Relaxed structures from a DFT study of these cases:
- the reaction Hf* + NMe3(g) → Hf(NMe3)* at a top Hf atom (originally bonded to 4 O and 3 Cl) on chlorinated monoclinic HfO2(-111), with 9.2 Cl per nm²
- the reaction Hf(NMe3)* + 4 Cl* → Hf vacancy + HfCl4(NMe3)(g) at a top Hf atom (originally bonded to 4 O and 3 Cl) on chlorinated monoclinic HfO2(-111), with 9.2 Cl per nm²
- the reaction Hf* + 4 Cl* → Hf vacancy + HfCl4(g) at a top Hf atom (originally bonded to 4 O and 3 Cl) on chlorinated monoclinic HfO2(-111), with 9.2 Cl per nm²
- the reaction Hf* + 4 Cl* + NMe3(g) → Hf vacancy + HfCl4(NMe3)(g) at a top Hf atom (originally bonded to 4 O and 3 Cl) on chlorinated monoclinic HfO2(-111), with 9.2 Cl per nm²
- a top Hf atom (originally bonded to 4 O and 3 Cl) carrying 1 NMe3 on chlorinated monoclinic HfO2(-111), with 9.2 Cl per nm²

They can include metastable forms and reference structures, such as a clean host or a free molecule. Learned potentials proposed many of the starting structures, and made any amorphous part.

A slab (C3Cl24H9Hf36NO60), relaxed in r2SCAN+rVV10 with the first 42 atoms held:
133
Lattice="11.8704 0 0 -4.9449 11.0328 0 0 0 30" pbc="T T F"
Cl 4.511 2.11 6
Cl -1.092 5.788 6.001
Cl 5.171 9.465 6
Cl -0.351 2.509 6.469
Cl 5.913 6.187 6.468
Cl 0.31 9.863 6.469
Cl 7.944 3.608 6.684
Cl 2.34 7.286 6.684
Cl -3.265 10.963 6.684
Cl 7.888 0.628 6.99
Cl 2.283 4.305 6.99
Cl -3.322 7.982 6.99
O 10.39 0.469 8.192
Hf 9.594 2.335 8.177
O 4.785 4.146 8.191
Hf 3.989 6.012 8.177
O -0.821 7.824 8.192
Hf -1.616 9.69 8.177
Hf 3.752 2.41 8.281
Hf -1.853 6.087 8.281
Hf 4.413 9.765 8.281
O 4.139 0.48 8.472
O -1.466 4.158 8.473
O 4.799 7.835 8.473
Hf 6.124 0.074 8.667
Hf 0.519 3.752 8.666
Hf 6.784 7.429 8.666
O 1.78 2.051 8.759
O 8.045 5.729 8.76
O 2.44 9.406 8.759
Hf 0.452 0.42 8.874
Hf 6.717 4.098 8.874
Hf 1.112 7.775 8.874
O 5.896 2.092 9.122
O 0.29 5.77 9.121
O 6.556 9.447 9.121
O -0.585 2.196 9.509
O 5.681 5.873 9.509
O 0.076 9.551 9.509
O 8.383 2.891 9.671
O 2.777 6.569 9.671
O -2.828 10.246 9.671
O 3.766 2.912 10.352
O -1.871 6.594 10.417
O 4.446 10.286 10.415
O 6.627 0.181 10.731
O 0.997 3.87 10.732
O 7.281 7.55 10.763
O 0.229 0.268 10.995
O 6.49 3.968 10.968
O 0.889 7.653 10.994
Hf 5.474 1.997 11.226
Hf -0.2 5.714 11.289
Hf 6.103 9.372 11.304
O 4.849 7.765 11.419
O 4.212 0.401 11.494
O -1.423 4.081 11.497
Hf -0.272 2.289 11.599
Hf 5.989 5.965 11.558
Hf 0.39 9.646 11.642
Hf 8.506 3.485 11.732
Hf 2.919 7.198 11.719
Hf -2.674 10.812 11.679
O 4.047 5.377 11.82
O -1.553 9.037 11.829
O 9.681 1.685 11.88
Hf 2.789 3.775 11.898
Hf 8.4 0.084 11.978
Hf -2.79 7.401 12.051
O 1.781 1.817 12.269
O 2.443 9.215 12.291
O 7.943 5.511 12.371
O 7.232 1.931 12.46
O 1.597 5.612 12.477
O -3.96 9.266 12.572
O 4.501 2.864 12.778
O -1.109 6.534 12.922
O 5.161 10.152 12.964
O -0.12 2.792 13.589
O 0.502 10.026 13.662
O 8.839 3.572 13.846
O 3.069 7.321 13.809
O -2.338 10.993 13.792
Cl 5.728 6.604 13.949
O 2.527 3.74 14.015
O 8.047 0.02 14.104
O -3.231 7.314 14.225
Hf 1.532 1.707 14.398
Hf 1.94 5.73 14.532
Hf 2.184 9.056 14.479
O 0.22 0.134 14.601
O 6.46 3.801 14.596
Hf 7.818 5.353 14.625
Hf 7.604 2 14.691
Hf 4.544 3.14 14.727
Hf -3.442 9.369 14.653
O 5.644 1.39 14.835
O -1.49 8.938 14.935
Hf 5.139 10.751 14.936
Hf -1.252 3.539 15.05
O 0.131 5.115 14.985
O 0.914 7.511 14.973
Hf -1.084 6.927 15.105
Hf -0.689 10.899 15.128
O 9.714 1.649 15.164
O 3.286 1.724 15.451
O -2.262 5.223 15.509
O 3.72 9.413 15.924
Cl 6.441 8.701 15.969
Cl 3.73 5.06 16.242
Cl 0.508 2.641 16.606
Cl 0.92 9.995 16.719
Cl 7.067 5.734 16.894
Cl -2.703 10.508 16.873
Cl 7.582 2.316 17.075
Cl -1.13 7.157 17.492
Cl 10.429 0.174 17.658
Hf 3.936 9.308 17.925
Cl 2.631 7.364 18.163
H 7.264 7.919 18.326
H 5.451 6.392 18.866
H 7.2 9.617 18.862
C 6.99 8.588 19.137
Cl 2.663 10.596 19.389
N 5.542 8.426 19.463
C 5.336 6.981 19.772
H 7.574 8.317 20.021
H 4.342 6.83 20.184
H 6.091 6.67 20.5
H 5.48 10.248 20.552
C 5.302 9.187 20.722
H 4.279 9.041 21.059
H 5.994 8.823 21.488

A molecule (C3Cl4H9HfN), relaxed in r2SCAN+rVV10:
18
C3Cl4H9HfN
Hf 0.106 -1.888 0.945
Cl -1.349 -2.548 -0.765
Cl 0.222 -3.975 1.991
Cl -0.762 -0.736 2.789
Cl 2.393 -1.716 0.48
N -0.018 0.318 -0.159
C 0.813 1.313 0.555
C -1.411 0.818 -0.184
C 0.465 0.237 -1.556
H 0.745 2.282 0.048
H 0.459 1.417 1.578
H 1.85 0.985 0.562
H -1.443 1.796 -0.678
H -2.039 0.119 -0.731
H -1.781 0.919 0.833
H 0.403 1.224 -2.026
H -0.151 -0.465 -2.114
H 1.499 -0.101 -1.566
